Relaxed structures from a DFT study of these cases:
- tetrakis(dimethylamido)hafnium adsorbed on a full inhibitor layer of diethyl sulfide (bound by Et2S → C2H5S* + C2H5*; 2.7 per nm²) on bare W(110)
- the reaction Hf(NMe2)4 → C8H23HfN4* + H* (by C-H scission; Hf(NMe2)4 = tetrakis(dimethylamido)hafnium) at a full inhibitor layer of diethyl sulfide (bound by Et2S → C2H5S* + C2H5*; 2.7 per nm²) on bare W(110)
- the reaction [C2H5S]* + Hf(NMe2)4 → NMe2* + [C2H5S]Hf(NMe2)3 (Hf(NMe2)4 = tetrakis(dimethylamido)hafnium) at a full inhibitor layer of diethyl sulfide (bound by Et2S → C2H5S* + C2H5*; 2.7 per nm²) on bare W(110)
- the reaction Hf(NMe2)4 → Hf(NMe2)3* + NMe2* (Hf(NMe2)4 = tetrakis(dimethylamido)hafnium) at a full inhibitor layer of diethyl sulfide (bound by Et2S → C2H5S* + C2H5*; 2.7 per nm²) on bare W(110)
- tetrakis(dimethylamido)hafnium adsorbed on a full inhibitor layer of diethyl sulfide (bound by Et2S → C2H5S* + C2H5*; 2.7 per nm²), less one molecule per cell, on bare W(110)
- the reaction Hf(NMe2)4 → C8H23HfN4* + H* (by C-H scission; Hf(NMe2)4 = tetrakis(dimethylamido)hafnium) at a full inhibitor layer of diethyl sulfide (bound by Et2S → C2H5S* + C2H5*; 2.7 per nm²), less one molecule per cell, on bare W(110)
- the reaction Hf(NMe2)4 → Hf(NMe2)3* + NMe2* (Hf(NMe2)4 = tetrakis(dimethylamido)hafnium) at a full inhibitor layer of diethyl sulfide (bound by Et2S → C2H5S* + C2H5*; 2.7 per nm²), less one molecule per cell, on bare W(110)
- the reaction [C2H5S]* + Hf(NMe2)4 → NMe2* + [C2H5S]Hf(NMe2)3 (Hf(NMe2)4 = tetrakis(dimethylamido)hafnium) at a full inhibitor layer of diethyl sulfide (bound by Et2S → C2H5S* + C2H5*; 2.7 per nm²), less one molecule per cell, on bare W(110)

They can include metastable forms and reference structures, such as a clean host or a free molecule. Learned potentials proposed many of the starting structures, and made any amorphous part.

A slab (C12H30S3W84), relaxed in r2SCAN+rVV10 with the first 42 atoms held:
129
Lattice="12.9382 0 0 -5.9863 11.47 0 0 0 25" pbc="T T F"
W 3.862 0.273 6
W 11.586 0.819 6
W 6.373 1.365 6
W 1.159 1.912 6
W 8.883 2.458 6
W 3.669 3.004 6
W -1.545 3.55 6
W 6.179 4.096 6
W 0.965 4.643 6
W 8.69 5.189 6
W 3.476 5.735 6
W -1.738 6.281 6
W 5.986 6.827 6
W 0.772 7.374 6
W 8.497 7.92 6
W 3.283 8.466 6
W -1.931 9.012 6
W 5.793 9.558 6
W 0.579 10.104 6
W -4.635 10.651 6
W 3.09 11.197 6
W 0 0 8.235
W 7.724 0.546 8.235
W 2.51 1.092 8.235
W 10.235 1.639 8.235
W 5.021 2.185 8.235
W -0.193 2.731 8.235
W 7.531 3.277 8.235
W 2.317 3.823 8.235
W 10.042 4.37 8.235
W 4.828 4.916 8.235
W -0.386 5.462 8.235
W 7.338 6.008 8.235
W 2.124 6.554 8.235
W -3.09 7.101 8.235
W 4.635 7.647 8.235
W -0.579 8.193 8.235
W 7.145 8.739 8.235
W 1.931 9.285 8.235
W -3.283 9.832 8.235
W 4.441 10.378 8.235
W -0.772 10.924 8.235
W 3.87 0.279 10.474
W 11.591 0.823 10.469
W 6.373 1.364 10.482
W 1.156 1.895 10.48
W 8.872 2.457 10.463
W 3.652 2.994 10.457
W -1.545 3.551 10.484
W 6.174 4.1 10.47
W 0.974 4.633 10.464
W 8.692 5.189 10.48
W 3.477 5.742 10.462
W -1.736 6.286 10.478
W 5.986 6.836 10.472
W 0.771 7.368 10.483
W 8.482 7.917 10.468
W 3.268 8.461 10.476
W -1.932 9.007 10.465
W 5.793 9.556 10.484
W 0.59 10.102 10.476
W -4.625 10.64 10.467
W 3.099 11.188 10.468
W 2.295 3.827 12.614
W 10.005 4.354 12.649
W 4.768 4.9 12.595
W -0.544 8.197 12.628
W -3.277 9.774 12.611
W 4.41 10.357 12.607
W -0.791 10.915 12.642
W 6.929 11.446 12.641
W 7.702 0.559 12.667
W 2.54 1.066 12.716
W 10.236 1.648 12.653
W 5.022 2.225 12.655
W -0.159 2.737 12.668
W 7.535 3.361 12.678
W -0.392 5.389 12.689
W 7.273 6.01 12.653
W 2.11 6.551 12.675
W -3.06 7.116 12.676
W 4.635 7.639 12.656
W 7.137 8.744 12.72
W 1.924 9.294 12.721
S 11.904 1.271 14.428
S 6.694 1.903 14.431
C 6.331 7.433 14.382
C 1.13 7.989 14.403
C -2.506 11.06 14.358
S -2.002 5.814 14.478
H 2.432 1.622 14.655
H 6.729 6.41 14.67
H 1.527 6.966 14.688
H 5.228 7.333 14.651
H 0.043 7.917 14.686
H 7.379 9.401 14.69
H 2.287 9.906 14.703
H -2.95 10.076 14.7
H -1.416 10.955 14.662
C 2.867 0.705 15.201
C 6.96 8.5 15.262
C 1.79 9.052 15.274
H 10.143 3.856 15.667
H 2.034 0.333 15.797
H 3.616 1.184 15.836
H 7.811 8.117 15.825
H 2.603 8.634 15.869
H 6.22 8.965 15.916
H 1.058 9.565 15.9
C 10.383 4.864 16.008
H 8.371 5.598 15.952
H 8.141 2.752 16.127
C -0.654 1.635 16.221
H 0.34 2.086 16.224
C 7.123 2.363 16.184
H 6.438 3.172 16.446
H 11.555 2.385 16.527
H -1.668 4.835 16.646
C 9.207 5.554 16.654
H 6.94 11.103 16.711
H 7.701 0.374 16.767
C 12.198 0.373 17.049
H 9.463 6.572 16.955
H 5.219 11.393 16.971
H 6.002 0.746 17.085
C 7.013 1.158 17.092
H 8.88 5.006 17.542
H 12.395 0.588 18.103
H 7.264 1.427 18.121

A slab (C20H54HfN4S3W84), relaxed in r2SCAN+rVV10 with the first 42 atoms held:
166
Lattice="12.9382 0 0 -5.9863 11.47 0 0 0 30" pbc="T T F"
W 3.862 0.273 6
W 11.586 0.819 6
W 6.373 1.365 6
W 1.159 1.912 6
W 8.883 2.458 6
W 3.669 3.004 6
W -1.545 3.55 6
W 6.179 4.096 6
W 0.965 4.643 6
W 8.69 5.189 6
W 3.476 5.735 6
W -1.738 6.281 6
W 5.986 6.827 6
W 0.772 7.374 6
W 8.497 7.92 6
W 3.283 8.466 6
W -1.931 9.012 6
W 5.793 9.558 6
W 0.579 10.104 6
W -4.635 10.651 6
W 3.09 11.197 6
W 0 0 8.235
W 7.724 0.546 8.235
W 2.51 1.092 8.235
W 10.235 1.639 8.235
W 5.021 2.185 8.235
W -0.193 2.731 8.235
W 7.531 3.277 8.235
W 2.317 3.823 8.235
W 10.042 4.37 8.235
W 4.828 4.916 8.235
W -0.386 5.462 8.235
W 7.338 6.008 8.235
W 2.124 6.554 8.235
W -3.09 7.101 8.235
W 4.635 7.647 8.235
W -0.579 8.193 8.235
W 7.145 8.739 8.235
W 1.931 9.285 8.235
W -3.283 9.832 8.235
W 4.441 10.378 8.235
W -0.772 10.924 8.235
W 3.652 3.014 10.441
W -4.628 10.632 10.445
W 3.867 0.272 10.477
W 11.59 0.823 10.458
W 6.365 1.349 10.469
W 1.161 1.916 10.488
W 8.859 2.464 10.456
W -1.549 3.541 10.482
W 6.174 4.094 10.463
W 0.956 4.638 10.47
W 8.685 5.186 10.483
W 3.461 5.729 10.481
W -1.745 6.279 10.47
W 5.99 6.831 10.475
W 0.773 7.368 10.485
W 8.491 7.926 10.47
W 3.281 8.466 10.47
W -1.926 9.016 10.481
W 5.801 9.556 10.483
W 0.591 10.105 10.48
W 3.111 11.184 10.453
W 7.709 0.53 12.617
W 2.503 1.097 12.588
W 10.209 1.644 12.648
W 4.971 2.176 12.595
W 4.782 4.894 12.608
W 7.284 6 12.647
W -0.507 8.185 12.615
W 4.434 10.363 12.608
W -5.969 11.447 12.624
W -0.193 2.705 12.678
W 7.509 3.317 12.683
W 9.97 4.32 12.684
W -0.455 5.383 12.672
W 2.131 6.569 12.675
W -3.035 7.091 12.667
W 4.648 7.649 12.655
W 7.178 8.74 12.702
W 1.944 9.298 12.708
W -3.208 9.785 12.655
W 2.298 3.812 12.818
W -0.842 10.918 12.779
H 1.213 5.265 13.697
S 11.792 1.142 14.405
S 6.603 1.725 14.377
C 6.362 7.494 14.389
C 1.19 8.04 14.417
S -2.166 5.727 14.493
H 4.637 5.379 14.566
H 7.473 9.449 14.615
H 6.749 6.484 14.702
H 1.666 7.055 14.698
H 5.255 7.434 14.659
H 0.119 7.889 14.715
H -2.864 9.593 14.661
H 2.332 9.965 14.678
C -1.969 10.305 14.691
C 2.436 3.678 15.111
H 2.743 0.505 15.231
H 5.061 3.732 15.247
C 6.997 8.596 15.22
H -1.27 9.627 15.202
H 2.788 2.647 15.278
C 1.833 9.129 15.269
H 1.404 3.732 15.482
C 4.592 4.69 15.484
H 8.262 4.587 15.633
C -2.384 11.43 15.639
H 4.395 0.693 15.787
H 7.823 8.236 15.836
H 6.255 9.128 15.821
H 9.038 2.331 15.932
N 3.249 4.58 15.921
H 2.644 8.728 15.881
H 1.097 9.656 15.88
H 8.761 0.603 16.067
C 6.971 1.79 16.219
H 5.233 5.234 16.194
C -2.713 5.262 16.227
C 11.928 1.423 16.25
H 1.129 1.633 16.336
H 8.301 6.231 16.276
H -1.215 2.484 16.393
H 10.677 4.284 16.397
C 8.725 5.231 16.387
C 8.446 1.576 16.453
H -0.068 5.97 16.475
H -5.425 11.442 16.529
H 6.618 2.765 16.561
H -2.687 11.048 16.624
H 11.114 0.841 16.684
H 6.356 1.008 16.67
C 0.344 1.014 16.771
H -2.245 5.988 16.893
H 1.33 6.944 16.91
C 0.5 6.357 17.333
H 8.466 4.861 17.384
H 8.671 1.619 17.523
H 3.249 2.197 17.552
H 5.952 7.448 17.625
H 0.38 1.13 17.858
Hf 2.997 5.176 17.859
H -0.135 7.074 17.88
H 3.942 8.975 17.935
H -0.649 4.002 18.119
N 1.012 5.308 18.191
H 5.822 5.799 18.262
N 4.022 6.894 18.328
H 4.746 1.861 18.435
C 5.468 6.828 18.396
C 3.731 2.279 18.53
C 3.543 8.221 18.636
H 2.452 8.265 18.584
C -0.008 4.531 18.842
N 3.757 3.655 18.977
H 3.181 1.632 19.231
H 5.842 7.169 19.374
H 0.45 3.784 19.492
H -0.67 5.16 19.456
H 3.841 8.537 19.647
H 5.476 3.44 20.193
C 4.436 3.8 20.246
H 4.46 4.848 20.555
H 3.938 3.227 21.042

A slab (C20H54HfN4S3W84), relaxed in r2SCAN+rVV10 with the first 42 atoms held:
166
Lattice="12.9382 0 0 -5.9863 11.47 0 0 0 30" pbc="T T F"
W 3.862 0.273 6
W 11.586 0.819 6
W 6.373 1.365 6
W 1.159 1.912 6
W 8.883 2.458 6
W 3.669 3.004 6
W -1.545 3.55 6
W 6.179 4.096 6
W 0.965 4.643 6
W 8.69 5.189 6
W 3.476 5.735 6
W -1.738 6.281 6
W 5.986 6.827 6
W 0.772 7.374 6
W 8.497 7.92 6
W 3.283 8.466 6
W -1.931 9.012 6
W 5.793 9.558 6
W 0.579 10.104 6
W -4.635 10.651 6
W 3.09 11.197 6
W 0 0 8.235
W 7.724 0.546 8.235
W 2.51 1.092 8.235
W 10.235 1.639 8.235
W 5.021 2.185 8.235
W -0.193 2.731 8.235
W 7.531 3.277 8.235
W 2.317 3.823 8.235
W 10.042 4.37 8.235
W 4.828 4.916 8.235
W -0.386 5.462 8.235
W 7.338 6.008 8.235
W 2.124 6.554 8.235
W -3.09 7.101 8.235
W 4.635 7.647 8.235
W -0.579 8.193 8.235
W 7.145 8.739 8.235
W 1.931 9.285 8.235
W -3.283 9.832 8.235
W 4.441 10.378 8.235
W -0.772 10.924 8.235
W 3.643 2.998 10.443
W -4.626 10.643 10.44
W 3.867 0.273 10.482
W 11.584 0.819 10.47
W 6.364 1.359 10.475
W 1.15 1.902 10.477
W 8.873 2.463 10.467
W -1.552 3.553 10.487
W 6.17 4.091 10.471
W 0.971 4.64 10.471
W 8.697 5.179 10.484
W 3.473 5.732 10.465
W -1.735 6.287 10.476
W 5.989 6.827 10.464
W 0.778 7.37 10.489
W 8.488 7.921 10.465
W 3.275 8.464 10.476
W -1.924 9.009 10.48
W 5.801 9.555 10.475
W 0.581 10.103 10.498
W 3.093 11.188 10.461
W 7.687 0.533 12.614
W 10.288 1.641 12.647
W 4.983 2.181 12.638
W 4.784 4.88 12.577
W -3.091 7.06 12.645
W 4.672 7.62 12.646
W -3.276 9.799 12.627
W 4.423 10.312 12.639
W 6.946 11.42 12.629
W 2.461 1.108 12.664
W -0.173 2.724 12.651
W 7.523 3.332 12.678
W 2.296 3.808 12.679
W 10.01 4.316 12.699
W -0.435 5.446 12.673
W 7.288 5.988 12.662
W 2.12 6.556 12.679
W -0.575 8.238 12.689
W 7.178 8.707 12.656
W 1.942 9.283 12.727
W -0.828 10.9 12.709
H 1.235 5.249 13.724
S 11.294 0.254 14.403
S 6.628 1.839 14.387
C 6.417 7.458 14.39
C 1.573 2.536 14.471
S -2.012 5.902 14.519
C 1.422 7.969 14.518
C -1.667 9.731 14.475
H 1.882 1.426 14.611
H 6.704 6.377 14.622
H 5.297 7.413 14.613
H -2.794 9.571 14.618
H 0.455 2.472 14.666
H -1.335 8.679 14.688
H 2.274 10.05 14.685
H 1.987 7.023 14.759
H 0.41 7.743 14.884
H 9.813 3.729 15.04
H 4.202 3.302 15.196
H 7.176 9.363 15.205
C 2.045 9.116 15.301
C 7.049 8.313 15.504
N 2.106 3.244 15.615
C 10.161 4.592 15.641
H -0.214 10.907 15.623
H 8.04 7.93 15.745
H 3.005 8.846 15.738
C -1.245 10.558 15.705
H 8.206 5.449 15.784
H 4.157 5.576 15.803
H -1.887 11.434 15.791
C 3.488 2.906 15.929
H 3.634 1.821 15.983
H 1.36 9.485 16.069
H 8.913 1.989 16.179
C 6.768 2.21 16.219
H -1.922 4.26 16.235
C 5.222 11.448 16.244
H 6.712 3.297 16.295
C 9.031 5.182 16.448
H 6.43 8.304 16.41
H 5.582 10.433 16.406
H 10.151 0.028 16.502
H 4.212 7.205 16.469
H -1.333 9.971 16.627
H 8.038 0.541 16.681
H 0.149 0.952 16.654
H 5.888 1.764 16.688
H 11.685 2.027 16.746
C 4.169 6.139 16.741
C 8.056 1.631 16.754
H 3.78 3.312 16.918
C 12.042 1.016 16.965
H 9.345 6.075 16.992
H 0.39 6.994 17.005
H -1.348 6.695 17.109
H 8.661 4.454 17.176
Hf 1.695 4.303 17.328
H 5.107 5.91 17.276
N 2.996 5.864 17.54
C -0.389 6.54 17.623
H 2.3 1.23 17.768
H 8.202 1.901 17.804
N -0.106 5.135 17.853
H 12.001 0.868 18.048
H -2.086 4.594 18.403
H 2.897 7.807 18.36
H -0.433 7.098 18.573
C 2.921 6.754 18.681
C 2.3 1.589 18.799
C -1.056 4.556 18.783
N 1.928 2.984 18.865
H -0.809 3.512 18.983
H 3.302 1.408 19.221
H 2.015 6.569 19.264
H 1.596 0.962 19.367
H 3.785 6.638 19.354
H -1.055 5.098 19.743
C 1.878 3.449 20.236
H 1.576 4.499 20.283
H 2.854 3.359 20.738
H 1.152 2.873 20.828

A slab (C12H30S3W84), relaxed in r2SCAN+rVV10 with the first 42 atoms held:
129
Lattice="12.9382 0 0 -5.9863 11.47 0 0 0 25" pbc="T T F"
W 3.862 0.273 6
W 11.586 0.819 6
W 6.373 1.365 6
W 1.159 1.912 6
W 8.883 2.458 6
W 3.669 3.004 6
W -1.545 3.55 6
W 6.179 4.096 6
W 0.965 4.643 6
W 8.69 5.189 6
W 3.476 5.735 6
W -1.738 6.281 6
W 5.986 6.827 6
W 0.772 7.374 6
W 8.497 7.92 6
W 3.283 8.466 6
W -1.931 9.012 6
W 5.793 9.558 6
W 0.579 10.104 6
W -4.635 10.651 6
W 3.09 11.197 6
W 0 0 8.235
W 7.724 0.546 8.235
W 2.51 1.092 8.235
W 10.235 1.639 8.235
W 5.021 2.185 8.235
W -0.193 2.731 8.235
W 7.531 3.277 8.235
W 2.317 3.823 8.235
W 10.042 4.37 8.235
W 4.828 4.916 8.235
W -0.386 5.462 8.235
W 7.338 6.008 8.235
W 2.124 6.554 8.235
W -3.09 7.101 8.235
W 4.635 7.647 8.235
W -0.579 8.193 8.235
W 7.145 8.739 8.235
W 1.931 9.285 8.235
W -3.283 9.832 8.235
W 4.441 10.378 8.235
W -0.772 10.924 8.235
W 3.651 3.009 10.433
W -4.624 10.631 10.437
W 3.87 0.28 10.484
W 11.581 0.817 10.464
W 6.366 1.354 10.478
W 1.149 1.899 10.476
W 8.861 2.47 10.456
W -1.544 3.545 10.487
W 6.169 4.096 10.474
W 0.968 4.635 10.461
W 8.689 5.188 10.482
W 3.477 5.744 10.464
W -1.738 6.283 10.476
W 5.991 6.837 10.475
W 0.775 7.367 10.481
W 8.495 7.922 10.474
W 3.282 8.469 10.485
W -1.925 9.019 10.477
W 5.8 9.556 10.489
W 0.593 10.105 10.482
W 3.103 11.186 10.468
W 0.03 0.003 12.603
W 7.687 0.533 12.614
W 2.49 1.113 12.615
W 10.232 1.674 12.642
W 4.956 2.205 12.639
W 2.282 3.826 12.612
W 4.77 4.899 12.598
W -0.51 8.186 12.607
W -3.218 9.805 12.645
W -0.186 2.743 12.668
W 7.52 3.326 12.687
W 9.995 4.33 12.688
W -0.397 5.387 12.685
W 7.28 5.99 12.651
W 2.13 6.55 12.672
W -3.036 7.097 12.665
W 4.659 7.64 12.673
W 7.173 8.724 12.696
W 1.941 9.294 12.728
W 4.431 10.351 12.667
W -0.852 10.925 12.772
S 11.401 0.44 14.368
S 6.588 1.786 14.375
C 6.381 7.447 14.387
C 1.137 7.992 14.409
S -2.031 5.753 14.461
H 7.447 9.425 14.632
H 6.793 6.44 14.697
H 1.544 6.971 14.688
H 5.281 7.349 14.666
H 0.053 7.898 14.691
H -2.91 9.66 14.662
H 2.348 9.875 14.711
C -2.034 10.394 14.683
H 2.76 0.72 15.087
C 7.004 8.55 15.226
H -1.33 9.752 15.232
C 1.794 9.056 15.281
C 3.509 0.08 15.58
H 4.338 0.738 15.838
H 8.448 4.896 15.849
H 7.846 8.193 15.819
H 6.255 9.043 15.849
H 8.945 2.412 15.933
H -0.35 2.63 15.878
H 2.573 8.627 15.914
H 1.06 9.605 15.873
H 0.798 1.308 16.045
H 10.803 4.03 16.116
C 11.674 0.698 16.201
C 6.829 2.14 16.19
C -2.374 5.093 16.178
H 6.557 3.19 16.306
H 8.478 0.78 16.412
C -0.151 1.696 16.415
H -2.938 11.193 16.511
H 10.717 1.035 16.596
C 8.26 1.84 16.564
C 9.13 5.346 16.575
H 8.921 6.417 16.617
H 5.922 11.183 16.608
H 6.113 1.517 16.729
H -1.657 5.589 16.834
H -0.046 1.929 17.478
H 8.446 2.089 17.613
H 8.928 4.921 17.562

A slab (C20H54HfN4S3W84), relaxed in r2SCAN+rVV10 with the first 42 atoms held:
166
Lattice="12.9382 0 0 -5.9863 11.47 0 0 0 30" pbc="T T F"
W 3.862 0.273 6
W 11.586 0.819 6
W 6.373 1.365 6
W 1.159 1.912 6
W 8.883 2.458 6
W 3.669 3.004 6
W -1.545 3.55 6
W 6.179 4.096 6
W 0.965 4.643 6
W 8.69 5.189 6
W 3.476 5.735 6
W -1.738 6.281 6
W 5.986 6.827 6
W 0.772 7.374 6
W 8.497 7.92 6
W 3.283 8.466 6
W -1.931 9.012 6
W 5.793 9.558 6
W 0.579 10.104 6
W -4.635 10.651 6
W 3.09 11.197 6
W 0 0 8.235
W 7.724 0.546 8.235
W 2.51 1.092 8.235
W 10.235 1.639 8.235
W 5.021 2.185 8.235
W -0.193 2.731 8.235
W 7.531 3.277 8.235
W 2.317 3.823 8.235
W 10.042 4.37 8.235
W 4.828 4.916 8.235
W -0.386 5.462 8.235
W 7.338 6.008 8.235
W 2.124 6.554 8.235
W -3.09 7.101 8.235
W 4.635 7.647 8.235
W -0.579 8.193 8.235
W 7.145 8.739 8.235
W 1.931 9.285 8.235
W -3.283 9.832 8.235
W 4.441 10.378 8.235
W -0.772 10.924 8.235
W 8.857 2.459 10.447
W 3.655 3.019 10.447
W -4.625 10.646 10.439
W 3.11 11.18 10.44
W 3.866 0.278 10.492
W 11.59 0.816 10.459
W 6.357 1.356 10.461
W 1.158 1.918 10.49
W -1.555 3.534 10.469
W 6.178 4.097 10.47
W 0.972 4.642 10.465
W 8.698 5.195 10.491
W 3.486 5.746 10.496
W -1.736 6.278 10.456
W 5.997 6.828 10.475
W 0.772 7.378 10.468
W 8.504 7.925 10.471
W 3.287 8.447 10.495
W -1.935 9.018 10.492
W 5.793 9.54 10.481
W 0.582 10.112 10.475
W 7.734 0.552 12.593
W 2.495 1.114 12.596
W 4.986 2.236 12.612
W -0.186 2.727 12.639
W 9.995 4.309 12.627
W -0.427 5.397 12.616
W -0.545 8.17 12.576
W 7.247 8.757 12.606
W 4.436 10.35 12.568
W 10.221 1.623 12.666
W 7.525 3.306 12.665
W 4.836 4.961 12.652
W 7.324 5.951 12.658
W 2.079 6.56 12.701
W 1.912 9.306 12.667
W -3.187 9.857 12.688
W -5.948 11.434 12.677
W 2.293 3.869 12.797
W -3.093 7.102 12.764
W -0.839 10.972 12.807
W 4.629 7.635 12.917
C 1.058 8.042 14.276
S 6.334 1.213 14.377
S 11.811 1.188 14.4
C 8.182 7.42 14.389
S -1.979 5.708 14.503
H 1.557 6.999 14.548
H 7.364 8.236 14.455
H 7.554 6.47 14.584
H -0.01 7.843 14.578
H -2.712 9.322 14.593
H 2.125 9.947 14.692
C -1.916 10.123 14.723
H 4.055 10.212 14.683
H 2.18 1.549 14.939
N 4.824 8.218 14.881
N 2.226 3.655 15.045
H -1.124 9.445 15.063
H 3.81 2.277 15.179
C 1.656 9.063 15.219
Hf 3.505 5.364 15.31
C 4.72 9.587 15.319
H 5.712 10.052 15.346
C 2.759 2.359 15.438
H 0.265 2.994 15.424
H 0.457 4.733 15.426
H 10.268 3.615 15.521
H 6.739 4.57 15.53
C 0.935 3.805 15.72
H 5.801 6.536 15.669
C 10.143 4.652 15.839
H 9.082 4.895 15.773
H -3.053 7.552 15.824
C 8.809 7.694 15.796
H 2.432 8.613 15.837
H 0.88 9.52 15.835
H -3.451 11.201 15.796
H 8.674 0.39 15.877
C -2.402 10.937 15.923
C 5.507 7.54 15.964
H 4.138 0.39 16.073
H -4.329 8.729 16.08
C 6.62 0.908 16.211
H 0.439 6.482 16.23
C 11.703 1.16 16.291
H 8.439 2.071 16.316
H 6.418 8.074 16.265
H 4.273 9.665 16.325
H -5.721 11.082 16.393
H 0.263 11.372 16.402
H 10.787 0.598 16.472
C 8.089 1.055 16.517
H 2.643 2.184 16.516
N 4.899 4.428 16.533
C 6.344 4.42 16.54
H 11.545 2.19 16.612
H 8.363 7.048 16.558
H 5.99 1.622 16.739
H 1.066 3.783 16.813
H -2.321 10.351 16.847
C -0.03 0.516 16.933
H 0.826 1.187 16.943
H 6.745 3.47 16.912
N 2.455 6.308 16.894
H 4.877 7.511 16.858
C 1.057 6.63 17.113
C -2.212 4.919 17.21
H 6.758 5.205 17.203
H -1.163 4.626 17.262
H 0.93 7.675 17.436
H -2.279 5.975 17.478
H 8.29 0.812 17.565
C 4.398 3.803 17.745
H 4.619 2.724 17.776
H 3.315 3.917 17.835
H 0.635 6.006 17.917
H 12.683 0.235 17.966
H 10.177 4.343 17.962
H 4.164 6.288 18.155
C 3.121 6.595 18.158
H 3.081 7.671 18.396
H 4.849 4.245 18.647
H 2.626 6.072 18.992

A slab (C20H54HfN4S3W84), relaxed in r2SCAN+rVV10 with the first 42 atoms held:
166
Lattice="12.9382 0 0 -5.9863 11.47 0 0 0 30" pbc="T T F"
W 3.862 0.273 6
W 11.586 0.819 6
W 6.373 1.365 6
W 1.159 1.912 6
W 8.883 2.458 6
W 3.669 3.004 6
W -1.545 3.55 6
W 6.179 4.096 6
W 0.965 4.643 6
W 8.69 5.189 6
W 3.476 5.735 6
W -1.738 6.281 6
W 5.986 6.827 6
W 0.772 7.374 6
W 8.497 7.92 6
W 3.283 8.466 6
W -1.931 9.012 6
W 5.793 9.558 6
W 0.579 10.104 6
W -4.635 10.651 6
W 3.09 11.197 6
W 0 0 8.235
W 7.724 0.546 8.235
W 2.51 1.092 8.235
W 10.235 1.639 8.235
W 5.021 2.185 8.235
W -0.193 2.731 8.235
W 7.531 3.277 8.235
W 2.317 3.823 8.235
W 10.042 4.37 8.235
W 4.828 4.916 8.235
W -0.386 5.462 8.235
W 7.338 6.008 8.235
W 2.124 6.554 8.235
W -3.09 7.101 8.235
W 4.635 7.647 8.235
W -0.579 8.193 8.235
W 7.145 8.739 8.235
W 1.931 9.285 8.235
W -3.283 9.832 8.235
W 4.441 10.378 8.235
W -0.772 10.924 8.235
W 3.868 0.271 10.46
W 11.591 0.824 10.475
W 6.375 1.36 10.48
W 1.163 1.897 10.464
W 8.879 2.452 10.485
W 3.683 3.017 10.479
W -1.548 3.552 10.479
W 6.186 4.109 10.466
W 0.979 4.636 10.456
W 8.696 5.193 10.481
W 3.486 5.74 10.468
W -1.741 6.28 10.47
W 5.97 6.812 10.495
W 0.764 7.376 10.467
W 8.47 7.925 10.453
W 3.267 8.462 10.474
W -1.937 9.014 10.456
W 5.785 9.555 10.483
W 0.59 10.111 10.487
W -4.628 10.646 10.465
W 3.089 11.199 10.492
W 5.051 2.221 12.575
W -0.153 2.756 12.637
W 7.526 3.313 12.63
W 2.284 3.844 12.588
W 7.291 5.99 12.642
W 2.085 6.559 12.631
W -0.552 8.221 12.615
W -3.278 9.778 12.599
W 4.421 10.344 12.604
W 6.937 11.447 12.639
W 2.542 1.074 12.686
W 10.261 1.635 12.683
W 9.983 4.339 12.69
W -0.414 5.398 12.664
W -3.052 7.127 12.65
W 4.627 7.623 12.655
W 7.139 8.733 12.704
W 1.925 9.275 12.717
W -0.773 10.963 12.665
W 7.711 0.559 12.767
W 4.778 4.859 12.883
C -2.497 11.073 14.31
S 12.051 1.337 14.449
S -2.118 5.817 14.435
C 6.354 7.437 14.378
C 1.091 7.94 14.362
H 2.497 1.673 14.579
H 1.451 6.893 14.608
H 0.001 7.89 14.645
H -1.404 10.975 14.636
H 6.767 6.421 14.661
H 5.254 7.327 14.651
H 7.423 9.383 14.719
H 2.322 9.77 14.719
H -2.965 10.093 14.653
N 4.654 4.653 14.891
C 2.87 0.719 15.131
H 6.617 3.944 15.211
H 2.665 5.29 15.172
S 7.634 0.907 15.293
C 6.976 8.498 15.279
C 1.782 8.935 15.265
H 4.162 10.616 15.349
H 1.998 0.359 15.676
H 9.85 1.633 15.664
C 5.667 4.048 15.733
C 3.499 4.888 15.744
H 3.605 1.161 15.808
H 2.573 8.462 15.849
H -0.441 4.021 15.87
H 7.811 8.097 15.857
H 6.231 8.964 15.928
H 1.08 9.475 15.905
H -2.49 8.252 15.976
C -0.29 1.902 16.143
H 0.794 1.937 16.054
H 5.343 3.043 16.067
C 9.25 0.91 16.218
H 3.168 3.945 16.213
H 9.234 6.027 16.185
C -2.616 6.114 16.219
C 3.955 11.042 16.338
H 11.003 3.268 16.425
C -0.848 3.247 16.525
H 5.822 4.649 16.644
H 3.751 5.585 16.561
C -2.157 7.481 16.677
H -1.067 7.529 16.741
H -0.57 1.111 16.843
H 8.461 3.656 16.85
H -2.203 5.311 16.824
H 4.914 11.156 16.848
H 3.348 10.338 16.907
H 9.103 1.346 17.219
H -1.267 10.231 17.253
H -2.864 10.939 17.414
Hf 6.714 1.03 17.585
H -0.594 3.487 17.563
H -2.565 7.709 17.665
N 4.717 0.776 17.882
H 2.88 1.819 17.904
C 8.22 3.805 17.904
C -1.862 10.921 17.861
H 7.78 4.807 18.005
H 0.427 9.457 18.253
N 7.315 2.781 18.377
C 3.821 1.751 18.471
H 4.275 2.744 18.473
H 9.162 3.806 18.477
H 2.112 9.058 18.595
N 1.63 11.111 18.777
C 1.275 9.711 18.89
H -1.957 10.493 18.869
H 3.656 10.825 19.32
H 3.557 1.489 19.507
H 9.019 0.995 19.574
C 2.771 11.406 19.622
C 6.886 3.009 19.744
H 6.294 3.931 19.835
H 1.005 9.446 19.924
H 6.262 2.181 20.101
H 7.743 3.091 20.429
H 2.566 11.158 20.674
